Relaxed structures: BaSrBiCl

Films of BaSrBiCl with (110) faces were cut to different thicknesses. Each has the bulk's composition, and bare surfaces. Indices refer to the conventional cell of the ordered crystal (P4/mmm). The in-plane lattice was held at the bulk's, and all atoms relaxed.

The (110) surface of BaSrBiCl (P4/mmm), 6.6 Å film, relaxed in PBEsol:
8
Lattice="6.723 0 0 0 6.5997 0 0 0 16.2998" pbc="T T F"
Bi 3.362 1.845 6.189
Ba 0 1.845 6.428
Cl 0 5.145 6.79
Sr 3.362 5.145 6.783
Cl 0 1.845 9.51
Sr 3.362 1.845 9.516
Ba 0 5.145 9.872
Bi 3.362 5.145 10.111

The (110) surface of BaSrBiCl (P4/mmm), 9.9 Å film, relaxed in PBEsol:
12
Lattice="6.723 0 0 0 6.5997 0 0 0 19.5997" pbc="T T F"
Bi 3.362 1.845 6.329
Ba 0 1.845 6.532
Sr 3.362 5.145 6.597
Cl 0 5.145 6.685
Cl 0 1.845 9.8
Sr 3.362 1.845 9.8
Ba 0 5.145 9.8
Bi 3.362 5.145 9.8
Cl 0 5.145 12.915
Sr 3.362 5.145 13.003
Ba 0 1.845 13.067
Bi 3.362 1.845 13.271

The (110) surface of BaSrBiCl (P4/mmm), 13.2 Å film, relaxed in PBEsol:
16
Lattice="6.723 0 0 0 6.5997 0 0 0 22.8995" pbc="T T F"
Bi 3.362 1.845 6.25
Ba 0 1.845 6.509
Sr 3.362 5.145 6.663
Cl 0 5.145 6.759
Cl 0 1.845 9.738
Sr 3.362 1.845 9.678
Ba 0 5.145 9.851
Bi 3.362 5.145 9.901
Ba 0 1.845 13.048
Bi 3.362 1.845 12.999
Cl 0 5.145 13.161
Sr 3.362 5.145 13.221
Cl 0 1.845 16.141
Sr 3.362 1.845 16.237
Ba 0 5.145 16.391
Bi 3.362 5.145 16.65
